Relaxed structures: MnB

In MnB, every B atom was replaced by Al, P or Ga. Each began in the structure of MnB, and the atoms and the lattice relaxed within its symmetry.

MnB (Cmcm), spin-polarized, relaxed in vdW-DF-cx (VASP):
{"group": "Cmcm", "cell": {"a": 2.935, "b": 7.568, "c": 2.946}, "sites": [["B", "4c", 0, 0.4305, 0.75], ["Mn", "4c", 0, 0.1429, 0.75]]}

MnB (Cmcm), spin-polarized, relaxed in SCAN+rVV10 (VASP):
{"group": "Cmcm", "cell": {"a": 2.956, "b": 7.566, "c": 2.942}, "sites": [["B", "4c", 0, 0.431, 0.25], ["Mn", "4c", 0, 0.1433, 0.25]]}

MnB (Cmcm), spin-polarized, relaxed in LDA (CP2K):
{"group": "Cmcm", "cell": {"a": 2.891, "b": 7.477, "c": 2.905}, "sites": [["B", "4c", 0, 0.431, 0.75], ["Mn", "4c", 0, 0.1427, 0.75]]}

MnAl (Cmcm), spin-polarized, unstable to distortion according to a learned potential, relaxed in r2SCAN (our DFT code):
{"group": "Cmcm", "cell": {"a": 2.774, "b": 9.904, "c": 4.174}, "sites": [["Al", "4c", 0, 0.421, 0.75], ["Mn", "4c", 0, 0.1648, 0.75]]}

MnAl (Cmcm), spin-polarized, unstable to distortion according to a learned potential, relaxed in PBEsol (our DFT code):
{"group": "Cmcm", "cell": {"a": 2.683, "b": 9.595, "c": 4.077}, "sites": [["Al", "4c", 0, 0.4191, 0.75], ["Mn", "4c", 0, 0.1641, 0.75]]}

MnAl (Cmcm), spin-polarized, unstable to distortion according to a learned potential, relaxed in SCAN+rVV10 (VASP):
{"group": "Cmcm", "cell": {"a": 2.752, "b": 9.799, "c": 4.162}, "sites": [["Al", "4c", 0, 0.4191, 0.75], ["Mn", "4c", 0, 0.1627, 0.75]]}

MnAl (Cmcm), spin-polarized, unstable to distortion according to a learned potential, relaxed in HSE06 (our DFT code):
{"group": "Cmcm", "cell": {"a": 2.838, "b": 10.259, "c": 4.295}, "sites": [["Al", "4c", 0, 0.4232, 0.75], ["Mn", "4c", 0, 0.1665, 0.75]]}

MnAl (Cmcm), spin-polarized, unstable to distortion according to a learned potential, relaxed in LDA (CP2K):
{"group": "Cmcm", "cell": {"a": 2.657, "b": 9.46, "c": 4.013}, "sites": [["Al", "4c", 0, 0.4192, 0.75], ["Mn", "4c", 0, 0.1638, 0.75]]}

MnP (Cmcm), unstable to distortion according to a learned potential, relaxed in r2SCAN (our DFT code):
{"group": "Cmcm", "cell": {"a": 2.94, "b": 7.831, "c": 3.937}, "sites": [["Mn", "4c", 0, 0.1128, 0.75], ["P", "4c", 0, 0.4009, 0.75]]}

MnP (Cmcm), unstable to distortion according to a learned potential, relaxed in PBEsol (our DFT code):
{"group": "Cmcm", "cell": {"a": 2.905, "b": 7.865, "c": 3.899}, "sites": [["Mn", "4c", 0, 0.1144, 0.75], ["P", "4c", 0, 0.3999, 0.75]]}

MnP (Cmcm), unstable to distortion according to a learned potential, relaxed in SCAN+rVV10 (VASP):
{"group": "Cmcm", "cell": {"a": 2.906, "b": 7.81, "c": 3.94}, "sites": [["Mn", "4c", 0, 0.1105, 0.75], ["P", "4c", 0, 0.3989, 0.75]]}

MnP (Cmcm), unstable to distortion according to a learned potential, relaxed in HSE06 (our DFT code):
{"group": "Cmcm", "cell": {"a": 2.865, "b": 7.738, "c": 3.979}, "sites": [["Mn", "4c", 0, 0.1133, 0.75], ["P", "4c", 0, 0.4011, 0.75]]}

MnP (Cmcm), unstable to distortion according to a learned potential, relaxed in LDA (CP2K):
{"group": "Cmcm", "cell": {"a": 2.88, "b": 7.826, "c": 3.863}, "sites": [["Mn", "4c", 0, 0.1129, 0.75], ["P", "4c", 0, 0.3987, 0.75]]}

MnGa (Cmcm), spin-polarized, relaxed in PBEsol (our DFT code):
{"group": "Cmcm", "cell": {"a": 2.725, "b": 9.599, "c": 4.01}, "sites": [["Ga", "4c", 0, 0.4175, 0.75], ["Mn", "4c", 0, 0.1636, 0.75]]}

MnGa (Cmcm), spin-polarized, relaxed in vdW-DF-cx (VASP):
{"group": "Cmcm", "cell": {"a": 2.734, "b": 9.608, "c": 4.019}, "sites": [["Ga", "4c", 0, 0.4171, 0.75], ["Mn", "4c", 0, 0.1631, 0.75]]}

MnGa (Cmcm), spin-polarized, relaxed in SCAN+rVV10 (VASP):
{"group": "Cmcm", "cell": {"a": 2.857, "b": 9.914, "c": 4.007}, "sites": [["Ga", "4c", 0, 0.4185, 0.75], ["Mn", "4c", 0, 0.1652, 0.75]]}

MnGa (Cmcm), spin-polarized, relaxed in HSE06 (our DFT code):
{"group": "Cmcm", "cell": {"a": 2.971, "b": 10.427, "c": 4.157}, "sites": [["Ga", "4c", 0, 0.4218, 0.75], ["Mn", "4c", 0, 0.1683, 0.75]]}

MnGa (Cmcm), spin-polarized, relaxed in LDA (CP2K):
{"group": "Cmcm", "cell": {"a": 2.718, "b": 9.489, "c": 3.971}, "sites": [["Ga", "4c", 0, 0.4165, 0.75], ["Mn", "4c", 0, 0.1622, 0.75]]}
